Relaxed structures: Fm-3m Xe(110) on Immm Rb2PtS2(011)

6 cells of Xe(110) on 7 of Rb2PtS2(011), with [001] along [01-1]; the film is strained by −0.4% and −1.8% in the plane and +0.9% along its normal. The learned potential PET-MAD placed the film on the substrate, for up to three pairs of terminations. DFT then relaxed up to 6 Å on each side of the interface, with the rest of the substrate held and the rest of the film rigid, and the same atoms of each slab alone.

The interface (Pt28Rb56S56Xe54), relaxed in r2SCAN+rVV10:
194
Lattice="0 12.191 0 -12.7452 -6.0955 0 0 0 56" pbc="T T F"
Rb -10.927 1.667 7.1
Rb -7.286 1.667 7.1
Rb -3.644 1.667 7.1
Rb -0.003 1.667 7.1
Rb -9.106 7.762 7.1
Rb -5.465 7.762 7.1
Rb -1.823 7.762 7.1
S -10.93 -1.711 7.606
S -7.288 -1.711 7.606
S -3.647 -1.711 7.606
S -9.109 4.385 7.606
S -5.467 4.385 7.606
S -1.826 4.385 7.606
S -0.005 10.48 7.606
Pt -9.11 -0.816 8.838
Pt -5.468 -0.816 8.838
Pt -1.827 -0.816 8.838
Pt -10.931 5.28 8.838
Pt -7.289 5.28 8.838
Pt -3.648 5.28 8.838
Pt -0.006 5.28 8.838
S -10.93 0.124 10.045
S -7.289 0.124 10.045
S -3.647 0.124 10.045
S -0.006 0.124 10.045
S -9.11 6.22 10.045
S -5.468 6.22 10.045
S -1.827 6.22 10.045
Rb -10.928 -3.21 10.664
Rb -7.287 -3.21 10.664
Rb -9.107 2.886 10.664
Rb -5.466 2.886 10.664
Rb -1.824 2.886 10.664
Rb -3.645 8.981 10.664
Rb -0.004 8.981 10.664
Rb -9.104 -0.133 12.866
Rb -5.462 -0.133 12.866
Rb -1.821 -0.133 12.866
Rb -10.925 5.963 12.866
Rb -7.283 5.963 12.866
Rb -3.642 5.963 12.866
Rb 0 5.963 12.866
S -9.104 -3.466 13.438
S -10.925 2.629 13.438
S -7.283 2.629 13.438
S -3.642 2.629 13.438
S 0 2.629 13.438
S -5.462 8.725 13.438
S -1.821 8.725 13.438
Pt -10.925 -2.557 14.664
Pt -7.283 -2.557 14.664
Pt -9.104 3.539 14.664
Pt -5.462 3.538 14.664
Pt -1.821 3.538 14.664
Pt -3.642 9.634 14.664
Pt 0 9.634 14.664
S -9.104 -1.647 15.89
S -5.462 -1.647 15.89
S -10.925 4.448 15.89
S -7.283 4.448 15.89
S -3.642 4.448 15.89
S 0 4.448 15.89
S -1.821 10.543 15.89
Rb -10.925 1.114 16.462
Rb -7.283 1.114 16.462
Rb -3.642 1.114 16.462
Rb 0 1.114 16.462
Rb -9.104 7.21 16.462
Rb -5.462 7.21 16.462
Rb -1.821 7.21 16.462
Rb -10.925 -1.902 18.699
Rb -7.283 -1.902 18.699
Rb -9.104 4.194 18.699
Rb -5.462 4.194 18.699
Rb -1.821 4.194 18.699
Rb -3.642 10.289 18.699
Rb 0 10.289 18.699
S -9.104 0.86 19.271
S -5.462 0.86 19.271
S -1.821 0.86 19.271
S -10.925 6.955 19.271
S -7.283 6.955 19.271
S -3.642 6.955 19.271
S 0 6.955 19.271
Pt -9.104 -4.326 20.497
Pt -10.925 1.769 20.497
Pt -7.283 1.769 20.497
Pt -3.642 1.769 20.497
Pt 0 1.769 20.497
Pt -5.462 7.865 20.497
Pt -1.821 7.865 20.497
S -10.925 -3.417 21.723
S -7.283 -3.417 21.723
S -9.104 2.679 21.723
S -5.462 2.679 21.723
S -1.821 2.679 21.723
S -3.642 8.774 21.723
S 0 8.774 21.723
Rb -9.104 -0.655 22.295
Rb -5.462 -0.655 22.295
Rb -1.821 -0.655 22.295
Rb -10.925 5.441 22.295
Rb -7.283 5.441 22.295
Rb -3.642 5.441 22.295
Rb 0 5.441 22.295
Rb -12.741 -3.677 24.508
Rb -9.103 -3.674 24.509
Rb -10.925 2.408 24.51
Rb -7.281 2.408 24.51
Rb -3.637 2.413 24.507
Rb -5.465 8.515 24.508
Rb -1.824 8.508 24.508
S -10.922 -0.903 25.133
S -7.284 -0.904 25.132
S -3.644 -0.906 25.12
S -9.103 5.183 25.105
S -5.46 5.186 25.107
S -1.818 5.189 25.119
S -0.001 11.281 25.108
Pt -1.817 0.021 26.336
Pt -10.923 6.117 26.325
Pt -7.283 6.117 26.324
Pt -3.643 6.117 26.336
Pt -9.103 0.019 26.363
Pt -5.46 0.019 26.353
Pt -0.002 6.115 26.353
S -9.103 7.03 27.55
S -12.737 -5.164 27.559
S -10.929 0.915 27.598
S -7.277 0.915 27.599
S -3.63 0.923 27.578
S -5.468 7.028 27.558
S -1.83 7.02 27.578
Rb -12.738 3.633 28.016
Rb -9.101 3.632 28.013
Rb -5.465 3.632 28.013
Rb -1.828 3.636 28.038
Rb -3.63 9.733 28.04
Rb -10.928 -2.454 28.065
Rb -7.276 -2.454 28.066
Xe -9.115 -0.518 31.11
Xe -4.994 -0.463 31.134
Xe -0.486 5.62 31.139
Xe -4.782 5.625 31.262
Xe -9.088 5.692 31.284
Xe -0.781 11.717 31.252
Xe -11.265 -3.526 33.388
Xe -11.237 2.565 33.359
Xe -7.02 2.552 33.407
Xe -2.78 2.573 33.384
Xe -2.742 8.65 33.412
Xe -6.983 8.702 33.418
Xe -9.107 -0.496 35.596
Xe -4.849 -0.474 35.604
Xe -9.118 5.615 35.624
Xe -4.869 5.61 35.617
Xe -0.606 5.613 35.596
Xe -0.613 11.729 35.598
Xe -11.234 -3.527 37.773
Xe -11.234 2.568 37.773
Xe -6.986 2.568 37.773
Xe -2.738 2.568 37.773
Xe -6.986 8.664 37.773
Xe -2.738 8.664 37.773
Xe -9.11 -0.48 39.957
Xe -4.862 -0.48 39.957
Xe -9.11 5.616 39.957
Xe -4.862 5.616 39.957
Xe -0.613 5.616 39.957
Xe -0.613 11.711 39.957
Xe -11.234 -3.527 42.14
Xe -11.234 2.568 42.14
Xe -6.986 2.568 42.14
Xe -2.738 2.568 42.14
Xe -6.986 8.664 42.14
Xe -2.738 8.664 42.14
Xe -9.118 -0.476 44.363
Xe -4.87 -0.476 44.363
Xe -9.118 5.619 44.363
Xe -4.87 5.619 44.363
Xe -0.621 5.619 44.363
Xe -0.621 11.715 44.363
Xe -11.236 -3.523 46.559
Xe -11.236 2.573 46.559
Xe -6.988 2.573 46.559
Xe -2.74 2.572 46.559
Xe -6.988 8.668 46.559
Xe -2.74 8.668 46.559
Xe -9.112 -0.48 48.835
Xe -4.863 -0.48 48.835
Xe -9.112 5.615 48.835
Xe -4.863 5.615 48.835
Xe -0.615 5.615 48.835
Xe -0.615 11.71 48.835

The strained slab of Fm-3m Xe(110) alone (Xe54), relaxed in r2SCAN+rVV10:
54
Lattice="0 12.191 0 -12.7452 -6.0955 0 0 0 32" pbc="T T F"
Xe -9.122 -0.486 7.115
Xe -4.874 -0.477 7.118
Xe -9.112 5.614 7.122
Xe -4.861 5.615 7.117
Xe -0.617 5.618 7.104
Xe -0.616 11.708 7.108
Xe -11.244 -3.519 9.399
Xe -11.235 2.57 9.395
Xe -6.983 2.569 9.396
Xe -2.741 2.563 9.395
Xe -6.995 8.666 9.391
Xe -2.736 8.661 9.39
Xe -9.103 -0.467 11.606
Xe -4.855 -0.489 11.603
Xe -9.105 5.615 11.607
Xe -4.852 5.618 11.6
Xe -0.606 5.624 11.61
Xe -0.609 11.714 11.592
Xe -11.223 -3.527 13.833
Xe -11.223 2.568 13.833
Xe -6.975 2.568 13.833
Xe -2.726 2.568 13.833
Xe -6.975 8.664 13.833
Xe -2.726 8.664 13.833
Xe -9.099 -0.48 16.017
Xe -4.851 -0.48 16.017
Xe -9.099 5.616 16.017
Xe -4.851 5.616 16.017
Xe -0.602 5.616 16.017
Xe -0.602 11.711 16.017
Xe -11.223 -3.527 18.2
Xe -11.223 2.568 18.2
Xe -6.975 2.568 18.2
Xe -2.726 2.568 18.2
Xe -6.975 8.664 18.2
Xe -2.726 8.664 18.2
Xe -9.107 -0.477 20.423
Xe -4.859 -0.476 20.423
Xe -9.107 5.619 20.423
Xe -4.859 5.619 20.423
Xe -0.61 5.619 20.423
Xe -0.61 11.714 20.423
Xe -11.225 -3.523 22.619
Xe -11.225 2.572 22.619
Xe -6.977 2.572 22.619
Xe -2.728 2.572 22.619
Xe -6.977 8.668 22.619
Xe -2.728 8.668 22.619
Xe -9.101 -0.481 24.895
Xe -4.852 -0.48 24.895
Xe -9.101 5.615 24.895
Xe -4.852 5.615 24.895
Xe -0.604 5.615 24.895
Xe -0.604 11.71 24.895
